Relaxed surfaces of Li2Ba3In5 (P4/mbm)

Miller indices refer to the conventional cell with roughly a = 11.9 Å, c = 4.4 Å. A slab's termination, or an adsorbate's site, needn't be the most stable one. Unless it was free, the lattice is the bulk crystal's, which may come from another functional.

A (110) slab (6 Ba, 10 In and 4 Li atoms), relaxed in RPBE:
20
Lattice="4.5146 0 0 0 17.1652 0 0 0 24.3826" pbc="T T F"
Ba 0 0.153 8.178
Ba 0 12.76 9.187
In 2.257 2.598 9.469
In 2.257 6.022 9.526
Li 0 4.234 10.071
In 2.257 15.57 10.421
In 2.257 10.074 10.508
Ba 0 1.153 12.191
In 2.257 4.3 12.191
Ba 0 7.493 12.191
Li 0 11.041 12.191
In 2.257 12.919 12.191
Li 0 14.776 12.191
In 2.257 10.074 13.875
In 2.257 15.57 13.962
Li 0 4.234 14.312
In 2.257 2.598 14.914
In 2.257 6.022 14.856
Ba 0 12.76 15.196
Ba 0 0.153 16.204

A (110) slab with N added as an adsorbate (12 Ba, 20 In, 8 Li and 1 N atoms), relaxed in RPBE with the first 26 atoms held:
41
Lattice="9.0291 0 0 0 17.1652 0 0 0 24.3826" pbc="T T F"
Ba 0 0.153 6.928
Ba 4.515 0.153 6.928
Ba 0 12.76 7.937
Ba 4.515 12.76 7.937
In 2.257 2.598 8.219
In 6.772 2.598 8.219
In 2.257 6.022 8.276
In 6.772 6.022 8.276
Li 0 4.234 8.821
Li 4.515 4.234 8.821
In 2.257 15.57 9.171
In 6.772 15.57 9.171
In 2.257 10.074 9.258
In 6.772 10.074 9.258
Ba 0 1.153 10.941
Ba 4.515 1.153 10.941
In 2.257 4.3 10.941
In 6.772 4.3 10.941
Ba 0 7.493 10.941
Ba 4.515 7.493 10.941
Li 0 11.041 10.941
Li 4.515 11.041 10.941
In 2.257 12.919 10.941
In 6.772 12.919 10.941
Li 0 14.776 10.941
Li 4.515 14.776 10.941
In 2.238 10.045 12.634
In 6.791 10.045 12.634
In 2.303 15.531 12.735
In 6.726 15.531 12.735
Li 0 3.98 12.932
Li 4.515 4.17 13.143
N 0 2.056 13.484
In 2.119 5.974 13.59
In 6.911 5.974 13.59
In 2.201 2.491 13.732
In 6.828 2.491 13.732
Ba 0 12.719 13.934
Ba 4.515 12.658 13.95
Ba 4.515 0.014 15.042
Ba 0 0.135 15.023

A (110) slab with N added as an adsorbate (12 Ba, 20 In, 8 Li and 1 N atoms), relaxed in RPBE with the first 26 atoms held:
41
Lattice="9.0291 0 0 0 17.1652 0 0 0 24.3826" pbc="T T F"
Ba 0 0.153 6.928
Ba 4.515 0.153 6.928
Ba 0 12.76 7.937
Ba 4.515 12.76 7.937
In 2.257 2.598 8.219
In 6.772 2.598 8.219
In 2.257 6.022 8.276
In 6.772 6.022 8.276
Li 0 4.234 8.821
Li 4.515 4.234 8.821
In 2.257 15.57 9.171
In 6.772 15.57 9.171
In 2.257 10.074 9.258
In 6.772 10.074 9.258
Ba 0 1.153 10.941
Ba 4.515 1.153 10.941
In 2.257 4.3 10.941
In 6.772 4.3 10.941
Ba 0 7.493 10.941
Ba 4.515 7.493 10.941
Li 0 11.041 10.941
Li 4.515 11.041 10.941
In 2.257 12.919 10.941
In 6.772 12.919 10.941
Li 0 14.776 10.941
Li 4.515 14.776 10.941
In 2.256 9.742 12.558
In 6.773 10.078 12.569
In 6.772 15.621 12.638
In 2.257 15.785 12.693
N 2.258 11.88 13.015
Li 0.122 4.26 13.103
Li 4.392 4.26 13.103
In 2.257 2.39 13.57
In 6.772 5.966 13.582
In 2.257 6.278 13.641
In 6.772 2.659 13.703
Ba 0.118 12.748 13.95
Ba 4.398 12.748 13.95
Ba 4.557 0.148 14.996
Ba 8.986 0.147 14.996

A (110) slab (12 Ba, 20 In and 8 Li atoms), relaxed in RPBE with the first 26 atoms held:
40
Lattice="9.0291 0 0 0 17.1652 0 0 0 24.3826" pbc="T T F"
Ba 0 0.153 6.928
Ba 4.515 0.153 6.928
Ba 0 12.76 7.937
Ba 4.515 12.76 7.937
In 2.257 2.598 8.219
In 6.772 2.598 8.219
In 2.257 6.022 8.276
In 6.772 6.022 8.276
Li 0 4.234 8.821
Li 4.515 4.234 8.821
In 2.257 15.57 9.171
In 6.772 15.57 9.171
In 2.257 10.074 9.258
In 6.772 10.074 9.258
Ba 0 1.153 10.941
Ba 4.515 1.153 10.941
In 2.257 4.3 10.941
In 6.772 4.3 10.941
Ba 0 7.493 10.941
Ba 4.515 7.493 10.941
Li 0 11.041 10.941
Li 4.515 11.041 10.941
In 2.257 12.919 10.941
In 6.772 12.919 10.941
Li 0 14.776 10.941
Li 4.515 14.776 10.941
In 2.235 10.099 12.633
In 6.794 10.099 12.633
In 2.253 15.578 12.725
In 6.777 15.578 12.725
Li 0 3.914 13.054
Li 4.515 4.48 13.078
In 1.922 5.927 13.644
In 7.107 5.927 13.644
In 2.457 2.571 13.716
In 6.572 2.571 13.716
Ba 4.515 12.728 13.927
Ba 0 12.777 13.954
Ba 4.515 0.015 15.043
Ba 0 0.227 14.953

A (100) slab (6 Ba, 10 In and 4 Li atoms), relaxed in RPBE with the first 9 atoms held:
20
Lattice="4.5146 0 0 0 12.1376 0 0 0 27.0111" pbc="T T F"
In 2.257 9.001 10.928
In 2.257 0 11.751
Ba 0 6.069 11.751
In 2.257 3.136 12.573
Li 0 1.291 13.042
Ba 0 9.92 13.969
In 2.257 6.891 14.683
In 2.257 0.823 14.887
Ba 0 3.851 15.602
Ba 0 8.299 8.078
In 2.257 11.333 8.623
In 2.257 5.369 8.942
Ba 0 2.197 9.488
Li 0 10.849 10.534
Li 0 7.415 16.84
In 2.257 9.199 16.953
Ba 0 12.096 17.735
In 2.257 5.895 17.765
In 2.257 2.827 18.436
Li 0 4.691 19.205

A (100) slab (6 Ba, 10 In and 4 Li atoms), relaxed in RPBE with the first 14 atoms held:
20
Lattice="4.5146 0 0 0 12.1376 0 0 0 27.0111" pbc="T T F"
Li 0 4.691 6.556
In 2.257 2.827 7.325
In 2.257 5.895 7.996
Ba 0 12.096 8.026
In 2.257 9.199 8.808
Li 0 7.415 8.921
Ba 0 3.851 10.159
In 2.257 0.823 10.874
In 2.257 6.891 11.078
Ba 0 9.92 11.792
Li 0 1.291 12.719
In 2.257 3.136 13.188
In 2.257 0 14.01
Ba 0 6.069 14.01
In 2.257 8.866 14.886
Li 0 10.79 15.207
Ba 0 2.169 16.261
In 2.257 5.38 16.815
In 2.257 11.286 17.098
Ba 0 8.278 17.736

A (100) slab with N added as an adsorbate (12 Ba, 20 In, 8 Li and 1 N atoms), relaxed in RPBE with the first 28 atoms held:
41
Lattice="9.0291 0 0 0 12.1376 0 0 0 27.0111" pbc="T T F"
Ba 0 8.299 6.828
Ba 4.515 8.299 6.828
In 2.257 11.333 7.373
In 6.772 11.333 7.373
In 2.257 5.369 7.692
In 6.772 5.369 7.692
Ba 0 2.197 8.238
Ba 4.515 2.197 8.238
Li 0 10.849 9.284
Li 4.515 10.849 9.284
In 2.257 9.001 9.678
In 6.772 9.001 9.678
In 2.257 0 10.501
In 6.772 0 10.501
Ba 0 6.069 10.501
Ba 4.515 6.069 10.501
In 2.257 3.136 11.323
In 6.772 3.136 11.323
Li 0 1.291 11.792
Li 4.515 1.291 11.792
Ba 0 9.92 12.719
Ba 4.515 9.92 12.719
In 2.257 6.891 13.433
In 6.772 6.891 13.433
In 2.257 0.823 13.637
In 6.772 0.823 13.637
Ba 0 3.851 14.352
Ba 4.515 3.851 14.352
Li 4.515 7.439 15.544
Li 0 7.401 15.642
In 2.273 9.196 15.675
In 6.757 9.196 15.675
Ba 4.515 12.047 16.433
Ba 0 0.105 16.545
In 2.302 5.977 16.507
In 6.728 5.977 16.507
N 0 2.696 16.933
In 2.19 2.8 17.148
In 6.84 2.8 17.148
Li 0 4.57 17.683
Li 4.515 4.623 17.885

A (100) slab with N added as an adsorbate (12 Ba, 20 In, 8 Li and 1 N atoms), relaxed in RPBE with the first 28 atoms held:
41
Lattice="9.0291 0 0 0 12.1376 0 0 0 27.0111" pbc="T T F"
Li 0 4.691 6.556
Li 4.515 4.691 6.556
In 2.257 2.827 7.325
In 6.772 2.827 7.325
In 2.257 5.895 7.996
In 6.772 5.895 7.996
Ba 0 12.096 8.026
Ba 4.515 12.096 8.026
In 2.257 9.199 8.808
In 6.772 9.199 8.808
Li 0 7.415 8.921
Li 4.515 7.415 8.921
Ba 0 3.851 10.159
Ba 4.515 3.851 10.159
In 2.257 0.823 10.874
In 6.772 0.823 10.874
In 2.257 6.891 11.078
In 6.772 6.891 11.078
Ba 0 9.92 11.792
Ba 4.515 9.92 11.792
Li 0 1.291 12.719
Li 4.515 1.291 12.719
In 2.257 3.136 13.188
In 6.772 3.136 13.188
In 2.257 0 14.01
In 6.772 0 14.01
Ba 0 6.069 14.01
Ba 4.515 6.069 14.01
In 2.241 8.909 14.829
In 6.788 8.909 14.828
Li 0 10.776 15.152
Li 4.515 10.799 15.288
Ba 4.515 2.385 16.226
Ba 0 2.166 16.255
N 4.515 5.434 16.629
In 2.338 5.252 16.829
In 6.692 5.251 16.83
In 2.169 11.291 17.09
In 6.86 11.291 17.09
Ba 4.515 7.99 17.575
Ba 0 8.284 17.648

A (100) slab with N added as an adsorbate (12 Ba, 20 In, 8 Li and 1 N atoms), relaxed in RPBE with the first 28 atoms held:
41
Lattice="9.0291 0 0 0 12.1376 0 0 0 27.0111" pbc="T T F"
Ba 0 8.299 6.828
Ba 4.515 8.299 6.828
In 2.257 11.333 7.373
In 6.772 11.333 7.373
In 2.257 5.369 7.692
In 6.772 5.369 7.692
Ba 0 2.197 8.238
Ba 4.515 2.197 8.238
Li 0 10.849 9.284
Li 4.515 10.849 9.284
In 2.257 9.001 9.678
In 6.772 9.001 9.678
In 2.257 0 10.501
In 6.772 0 10.501
Ba 0 6.069 10.501
Ba 4.515 6.069 10.501
In 2.257 3.136 11.323
In 6.772 3.136 11.323
Li 0 1.291 11.792
Li 4.515 1.291 11.792
Ba 0 9.92 12.719
Ba 4.515 9.92 12.719
In 2.257 6.891 13.433
In 6.772 6.891 13.433
In 2.257 0.823 13.637
In 6.772 0.823 13.637
Ba 0 3.851 14.352
Ba 4.515 3.851 14.352
Li 0 7.625 15.385
N 0 9.652 15.449
Li 4.515 7.519 15.695
In 2.174 9.271 15.753
In 6.855 9.271 15.753
Ba 0 12.025 16.423
In 2.039 5.938 16.511
In 6.99 5.938 16.511
Ba 4.515 12.1 16.459
In 2.585 2.996 17.293
In 6.444 2.996 17.293
Li 4.515 5.241 17.954
Li 0 4.43 18.078
